Relaxed surfaces of BaCuSeF (P4/nmm)

Miller indices refer to the conventional cell with roughly a = 4.2 Å, c = 9.1 Å. A slab's termination, or an adsorbate's site, needn't be the most stable one. Unless it was free, the lattice is the bulk crystal's, which may come from another functional.

A (102) slab (6 Ba, 6 Cu, 6 F and 6 Se atoms), relaxed in RPBE:
24
Lattice="4.319 0 0 0 12.7513 0 0 0 23.7426" pbc="T T F"
F 3.239 9.02 7.738
Cu 3.239 2.647 8.453
Ba 3.239 6.432 8.488
Se 3.239 0.213 8.602
Se 1.08 3.871 8.668
Ba 1.08 10.256 8.767
F 1.08 7.62 9.374
Cu 1.08 0.779 9.776
F 3.239 6.18 11.063
Cu 3.239 12.407 11.061
Se 3.239 9.957 11.488
Ba 3.239 3.481 11.589
Ba 1.08 7.393 12.154
Se 1.08 0.916 12.254
F 1.08 4.694 12.68
Cu 1.08 11.218 12.682
Cu 3.239 10.095 13.967
F 3.239 3.254 14.368
Ba 3.239 0.618 14.975
Se 3.239 7.003 15.075
Se 1.08 10.661 15.141
Ba 1.08 4.442 15.254
Cu 1.08 8.227 15.289
F 1.08 1.853 16.005

A (102) slab with H added as an adsorbate (12 Ba, 12 Cu, 12 F, 1 H and 12 Se atoms), relaxed in RPBE with the first 28 atoms held:
49
Lattice="8.638 0 0 0 12.7513 0 0 0 23.7426" pbc="T T F"
F 3.239 9.02 6.488
F 7.558 9.02 6.488
Cu 3.239 2.647 7.203
Cu 7.558 2.647 7.203
Ba 3.239 6.432 7.238
Ba 7.558 6.432 7.238
Se 3.239 0.213 7.352
Se 7.558 0.213 7.352
Se 1.08 3.871 7.418
Se 5.399 3.871 7.418
Ba 1.08 10.256 7.517
Ba 5.399 10.256 7.517
F 1.08 7.62 8.124
F 5.399 7.62 8.124
Cu 1.08 0.779 8.526
Cu 5.399 0.779 8.526
F 3.239 6.18 9.813
F 7.558 6.18 9.813
Cu 3.239 12.407 9.811
Cu 7.558 12.407 9.811
Se 3.239 9.957 10.238
Se 7.558 9.957 10.238
Ba 3.239 3.481 10.339
Ba 7.558 3.481 10.339
Ba 1.08 7.393 10.904
Ba 5.399 7.393 10.904
Se 1.08 0.916 11.004
Se 5.399 0.916 11.004
F 5.386 4.656 11.425
F 1.067 4.717 11.463
Cu 0.736 11.239 11.506
Cu 4.94 11.244 11.568
Cu 7.323 10.053 12.717
Cu 3.152 9.686 12.862
F 3.181 3.313 13.168
F 7.538 3.31 13.17
Se 3.351 7.197 13.641
Ba 3.135 0.603 13.745
Ba 7.491 0.645 13.749
Se 7.42 7.105 13.681
Cu 5.438 8.438 13.927
Se 1.007 10.509 13.873
Ba 5.36 4.455 14.002
Se 5.345 10.843 13.981
Ba 1.041 4.516 14.058
Cu 1.042 8.074 14.506
F 5.331 1.879 14.733
F 1.017 1.858 14.772
H 1.083 6.894 15.534

A (102) slab with H added as an adsorbate (12 Ba, 12 Cu, 12 F, 1 H and 12 Se atoms, net moment 0.9 μB), relaxed in RPBE with the first 28 atoms held:
49
Lattice="8.638 0 0 0 12.7513 0 0 0 23.7426" pbc="T T F"
F 3.239 9.02 6.488
F 7.558 9.02 6.488
Cu 3.239 2.647 7.203
Cu 7.558 2.647 7.203
Ba 3.239 6.432 7.238
Ba 7.558 6.432 7.238
Se 3.239 0.213 7.352
Se 7.558 0.213 7.352
Se 1.08 3.871 7.418
Se 5.399 3.871 7.418
Ba 1.08 10.256 7.517
Ba 5.399 10.256 7.517
F 1.08 7.62 8.124
F 5.399 7.62 8.124
Cu 1.08 0.779 8.526
Cu 5.399 0.779 8.526
F 3.239 6.18 9.813
F 7.558 6.18 9.813
Cu 3.239 12.407 9.811
Cu 7.558 12.407 9.811
Se 3.239 9.957 10.238
Se 7.558 9.957 10.238
Ba 3.239 3.481 10.339
Ba 7.558 3.481 10.339
Ba 1.08 7.393 10.904
Ba 5.399 7.393 10.904
Se 1.08 0.916 11.004
Se 5.399 0.916 11.004
F 5.384 4.65 11.423
F 1.072 4.707 11.462
Cu 0.78 11.217 11.476
Cu 4.975 11.219 11.552
Cu 7.362 10.03 12.727
Cu 3.21 9.682 12.907
F 3.185 3.32 13.183
F 7.549 3.305 13.175
Se 7.447 7.077 13.609
Se 3.331 7.173 13.605
Ba 3.15 0.607 13.735
Ba 7.516 0.636 13.737
Cu 5.456 8.408 13.94
Se 1.02 10.493 13.86
Ba 5.373 4.446 13.994
Se 5.362 10.815 13.975
Ba 1.043 4.54 14.074
Cu 1.055 8.053 14.546
F 5.347 1.866 14.725
F 1.033 1.853 14.767
H 1.089 6.914 15.633

A (102) slab with H added as an adsorbate (12 Ba, 12 Cu, 12 F, 1 H and 12 Se atoms), relaxed in RPBE with the first 28 atoms held:
49
Lattice="8.638 0 0 0 12.7513 0 0 0 23.7426" pbc="T T F"
F 3.239 9.02 6.488
F 7.558 9.02 6.488
Cu 3.239 2.647 7.203
Cu 7.558 2.647 7.203
Ba 3.239 6.432 7.238
Ba 7.558 6.432 7.238
Se 3.239 0.213 7.352
Se 7.558 0.213 7.352
Se 1.08 3.871 7.418
Se 5.399 3.871 7.418
Ba 1.08 10.256 7.517
Ba 5.399 10.256 7.517
F 1.08 7.62 8.124
F 5.399 7.62 8.124
Cu 1.08 0.779 8.526
Cu 5.399 0.779 8.526
F 3.239 6.18 9.813
F 7.558 6.18 9.813
Cu 3.239 12.407 9.811
Cu 7.558 12.407 9.811
Se 3.239 9.957 10.238
Se 7.558 9.957 10.238
Ba 3.239 3.481 10.339
Ba 7.558 3.481 10.339
Ba 1.08 7.393 10.904
Ba 5.399 7.393 10.904
Se 1.08 0.916 11.004
Se 5.399 0.916 11.004
F 1.071 4.701 11.42
F 5.387 4.702 11.418
Cu 0.776 11.283 11.448
Cu 5.074 11.257 11.545
Cu 7.313 10.139 12.609
Cu 2.927 10.247 12.695
F 3.208 3.286 13.112
F 7.528 3.275 13.111
Ba 3.176 0.65 13.776
Ba 7.488 0.661 13.757
Se 3.23 7.049 13.802
Se 7.536 6.965 13.841
Se 0.69 10.606 13.871
Ba 1.051 4.465 14.005
Ba 5.369 4.466 14.005
Cu 1.075 8.202 14.039
Cu 5.421 8.233 14.046
Se 5.473 10.672 13.956
H 3.106 10.795 14.164
F 1.03 1.886 14.776
F 5.34 1.894 14.776

A (102) slab with H added as an adsorbate (12 Ba, 12 Cu, 12 F, 1 H and 12 Se atoms, net moment 0.8 μB), relaxed in RPBE with the first 28 atoms held:
49
Lattice="8.638 0 0 0 12.7513 0 0 0 23.7426" pbc="T T F"
F 3.239 9.02 6.488
F 7.558 9.02 6.488
Cu 3.239 2.647 7.203
Cu 7.558 2.647 7.203
Ba 3.239 6.432 7.238
Ba 7.558 6.432 7.238
Se 3.239 0.213 7.352
Se 7.558 0.213 7.352
Se 1.08 3.871 7.418
Se 5.399 3.871 7.418
Ba 1.08 10.256 7.517
Ba 5.399 10.256 7.517
F 1.08 7.62 8.124
F 5.399 7.62 8.124
Cu 1.08 0.779 8.526
Cu 5.399 0.779 8.526
F 3.239 6.18 9.813
F 7.558 6.18 9.813
Cu 3.239 12.407 9.811
Cu 7.558 12.407 9.811
Se 3.239 9.957 10.238
Se 7.558 9.957 10.238
Ba 3.239 3.481 10.339
Ba 7.558 3.481 10.339
Ba 1.08 7.393 10.904
Ba 5.399 7.393 10.904
Se 1.08 0.916 11.004
Se 5.399 0.916 11.004
Cu 1.164 11.105 11.356
F 1.148 4.735 11.528
F 5.344 4.65 11.451
Cu 5.742 11.167 11.467
Cu 3.701 9.629 12.59
H 3.117 8.083 12.65
F 3.233 3.178 13.137
F 7.624 3.127 13.156
Se 7.36 6.837 13.631
Ba 3.278 0.432 13.679
Ba 7.643 0.42 13.684
Cu 7.638 9.231 13.763
Se 1.138 10.393 13.787
Se 5.506 10.53 13.905
Ba 5.419 4.219 14.074
Ba 1.117 4.298 14.116
Cu 2.416 8.321 14.223
Cu 5.212 7.967 14.373
F 5.446 1.598 14.691
F 1.139 1.665 14.73
Se 3.439 6.543 15.356

A (102) slab with H added as an adsorbate (12 Ba, 12 Cu, 12 F, 1 H and 12 Se atoms), relaxed in RPBE with the first 28 atoms held:
49
Lattice="8.638 0 0 0 12.7513 0 0 0 23.7426" pbc="T T F"
F 3.239 9.02 6.488
F 7.558 9.02 6.488
Cu 3.239 2.647 7.203
Cu 7.558 2.647 7.203
Ba 3.239 6.432 7.238
Ba 7.558 6.432 7.238
Se 3.239 0.213 7.352
Se 7.558 0.213 7.352
Se 1.08 3.871 7.418
Se 5.399 3.871 7.418
Ba 1.08 10.256 7.517
Ba 5.399 10.256 7.517
F 1.08 7.62 8.124
F 5.399 7.62 8.124
Cu 1.08 0.779 8.526
Cu 5.399 0.779 8.526
F 3.239 6.18 9.813
F 7.558 6.18 9.813
Cu 3.239 12.407 9.811
Cu 7.558 12.407 9.811
Se 3.239 9.957 10.238
Se 7.558 9.957 10.238
Ba 3.239 3.481 10.339
Ba 7.558 3.481 10.339
Ba 1.08 7.393 10.904
Ba 5.399 7.393 10.904
Se 1.08 0.916 11.004
Se 5.399 0.916 11.004
F 5.413 4.714 11.44
F 1.076 4.724 11.453
Cu 0.997 10.681 11.614
Cu 4.763 11.312 11.667
Cu 7.054 10.134 12.547
Cu 3.045 9.586 12.853
F 3.246 3.417 13.195
F 7.551 3.422 13.161
Se 3.306 7.227 13.663
Ba 7.536 0.711 13.767
Se 7.622 7.327 13.764
Cu 0.513 9.3 13.813
Ba 3.179 0.78 13.861
Ba 1.076 4.601 14.01
Ba 5.413 4.589 14
Cu 5.433 8.377 13.989
Se 5.28 10.831 14.009
F 5.383 1.997 14.766
F 1.047 2.117 14.762
Se 1.075 11.178 15.211
H 0.483 11.135 16.59

A (102) slab (12 Ba, 12 Cu, 12 F and 12 Se atoms), relaxed in RPBE with the first 28 atoms held:
48
Lattice="8.638 0 0 0 12.7513 0 0 0 23.7426" pbc="T T F"
F 3.239 9.02 6.488
F 7.558 9.02 6.488
Cu 3.239 2.647 7.203
Cu 7.558 2.647 7.203
Ba 3.239 6.432 7.238
Ba 7.558 6.432 7.238
Se 3.239 0.213 7.352
Se 7.558 0.213 7.352
Se 1.08 3.871 7.418
Se 5.399 3.871 7.418
Ba 1.08 10.256 7.517
Ba 5.399 10.256 7.517
F 1.08 7.62 8.124
F 5.399 7.62 8.124
Cu 1.08 0.779 8.526
Cu 5.399 0.779 8.526
F 3.239 6.18 9.813
F 7.558 6.18 9.813
Cu 3.239 12.407 9.811
Cu 7.558 12.407 9.811
Se 3.239 9.957 10.238
Se 7.558 9.957 10.238
Ba 3.239 3.481 10.339
Ba 7.558 3.481 10.339
Ba 1.08 7.393 10.904
Ba 5.399 7.393 10.904
Se 1.08 0.916 11.004
Se 5.399 0.916 11.004
Cu 1.083 11.165 11.258
F 5.387 4.667 11.426
F 1.102 4.704 11.457
Cu 5.858 11.239 11.519
Cu 3.737 10.018 12.565
F 3.248 3.237 13.124
F 7.595 3.232 13.131
Ba 3.29 0.582 13.693
Ba 7.608 0.573 13.697
Se 7.49 6.896 13.687
Cu 7.9 9.241 13.808
Se 1.081 10.803 13.807
Ba 1.1 4.382 14.022
Ba 5.427 4.358 14.002
Se 3.373 6.894 13.963
Se 5.532 10.711 13.98
Cu 5.424 8.275 14.063
Cu 2.008 8.727 14.053
F 5.438 1.797 14.741
F 1.125 1.833 14.751
